Relaxed structures from a DFT study of one Ir atom on free-standing pristine monolayer 1T-TiS2

They can include metastable forms and reference structures, such as a clean host or a free molecule. Learned potentials proposed many of the starting structures, and made any amorphous part.

A slab (1 Ir, 32 S and 16 Ti atoms, net moment 2 μB), relaxed in r2SCAN+rVV10:
49
Lattice="13.645 0 0 -6.8225 11.8169 0 0 0 17" pbc="T T F"
S 7.604 8.19 6.843
S 5.814 11.415 6.834
S -4.142 11.478 6.843
S 0.866 2.46 7.033
S 4.324 2.492 7.008
S 7.654 2.473 6.976
S 5.973 5.347 7.006
S -0.911 5.421 7.041
S 2.516 5.439 6.988
S 0.821 8.417 7.042
S 4.269 8.359 7.029
S 9.359 5.417 7.05
S -2.591 8.39 7.052
S -0.862 11.342 7.051
S 11.131 2.4 7.173
S 2.635 11.318 7.172
Ti -5.935 10.32 7.651
Ti 9.189 1.589 8.327
Ti 2.571 1.605 8.393
Ti 4.261 4.425 8.417
Ti 0.818 4.52 8.41
Ti 5.855 7.3 8.387
Ti 9.331 7.331 8.427
Ti 2.462 7.373 8.411
Ti -2.529 10.407 8.427
Ti -0.687 1.414 8.549
Ti 5.909 1.469 8.483
Ti 11.111 4.346 8.491
Ti 7.653 4.491 8.478
Ti -0.95 7.439 8.455
Ti 4.405 10.229 8.544
Ti 0.941 10.362 8.491
S -4.614 9.558 9.63
S 2.564 3.533 9.82
S 5.934 3.467 9.849
S 4.194 6.353 9.818
S 4.277 0.497 9.862
S 7.708 0.54 9.867
S 9.355 3.396 9.866
S -0.854 3.505 9.88
S 0.82 6.42 9.853
S 7.676 6.385 9.86
S -2.626 6.461 9.861
S 2.51 9.326 9.88
S -0.937 9.382 9.862
Ir 6.928 10.776 9.861
S 11.693 0.141 10.16
S 1.089 1.004 10.166
S 5.652 8.899 10.155

A slab (1 Ir, 32 S and 16 Ti atoms, net moment 2 μB), relaxed in r2SCAN+rVV10:
49
Lattice="13.645 0 0 -6.8225 11.8169 0 0 0 17" pbc="T T F"
S 5.981 11.07 6.282
S 0.937 2.646 7.646
S 11.027 2.643 7.647
S 4.309 2.474 7.737
S 7.652 2.468 7.738
S 5.982 5.384 7.843
S -0.841 5.499 7.794
S 2.618 5.46 7.792
S 9.34 5.461 7.79
S 4.292 8.289 7.839
S 7.666 8.297 7.844
S -2.566 8.357 7.812
S 0.877 8.361 7.81
S -4.243 11.24 7.786
S 2.553 11.237 7.774
S -0.846 11.318 7.776
Ir 5.977 11.543 8.302
Ti 2.609 1.49 9.046
Ti 9.35 1.476 9.039
Ti -0.837 2.059 9.006
Ti 5.987 1.44 9.189
Ti -2.616 4.57 9.182
Ti 0.92 4.586 9.181
Ti -0.856 7.455 9.197
Ti 0.849 10.338 9.184
Ti -2.551 10.359 9.186
Ti 4.299 4.399 9.255
Ti 7.664 4.41 9.253
Ti -4.236 7.347 9.259
Ti 2.547 7.343 9.254
Ti 5.975 7.305 9.339
Ti 4.171 10.099 9.285
Ti 7.768 10.087 9.312
S 0.647 0.486 10.209
S 11.305 0.481 10.213
S 4.213 0.521 10.567
S 7.738 0.524 10.564
S 2.534 3.386 10.562
S 5.975 3.401 10.641
S 9.419 3.385 10.56
S -0.849 3.628 10.648
S -0.847 9.389 10.621
S 4.232 6.331 10.682
S 7.71 6.326 10.685
S -2.546 6.435 10.658
S 0.849 6.434 10.655
S 5.969 9.207 10.713
S -4.197 9.333 10.718
S 2.5 9.341 10.709

A slab (32 S and 16 Ti atoms), relaxed in r2SCAN+rVV10:
48
Lattice="13.645 0 0 -6.8225 11.8169 0 0 0 17" pbc="T T F"
S 0.858 2.459 7.094
S 4.263 2.466 7.095
S 7.678 2.46 7.093
S 11.087 2.467 7.092
S -0.857 5.414 7.095
S 2.549 5.421 7.094
S 5.965 5.414 7.095
S 9.371 5.422 7.093
S -2.554 8.368 7.095
S 0.852 8.374 7.095
S 4.268 8.367 7.093
S 7.676 8.375 7.095
S -4.268 11.322 7.094
S -0.862 11.33 7.093
S 2.554 11.322 7.092
S 5.962 11.329 7.092
Ti 2.532 1.491 8.501
Ti 5.96 1.464 8.501
Ti 9.355 1.492 8.496
Ti 12.782 1.463 8.499
Ti -2.536 4.418 8.5
Ti 0.859 4.447 8.5
Ti 4.286 4.417 8.501
Ti 7.682 4.447 8.5
Ti -0.88 7.401 8.502
Ti 2.547 7.373 8.5
Ti 5.942 7.399 8.5
Ti 9.37 7.373 8.5
Ti -5.947 10.326 8.502
Ti 0.876 10.327 8.5
Ti -2.552 10.355 8.5
Ti 4.271 10.355 8.498
S 0.852 0.498 9.907
S 4.269 0.489 9.908
S 7.676 0.497 9.905
S 11.091 0.49 9.905
S 2.554 3.445 9.907
S 9.377 3.443 9.904
S -0.862 3.451 9.905
S 5.962 3.451 9.906
S -2.559 6.405 9.906
S 0.858 6.398 9.907
S 4.264 6.406 9.906
S 7.68 6.398 9.907
S -4.272 9.36 9.907
S -0.857 9.353 9.907
S 2.551 9.36 9.905
S 5.966 9.354 9.904
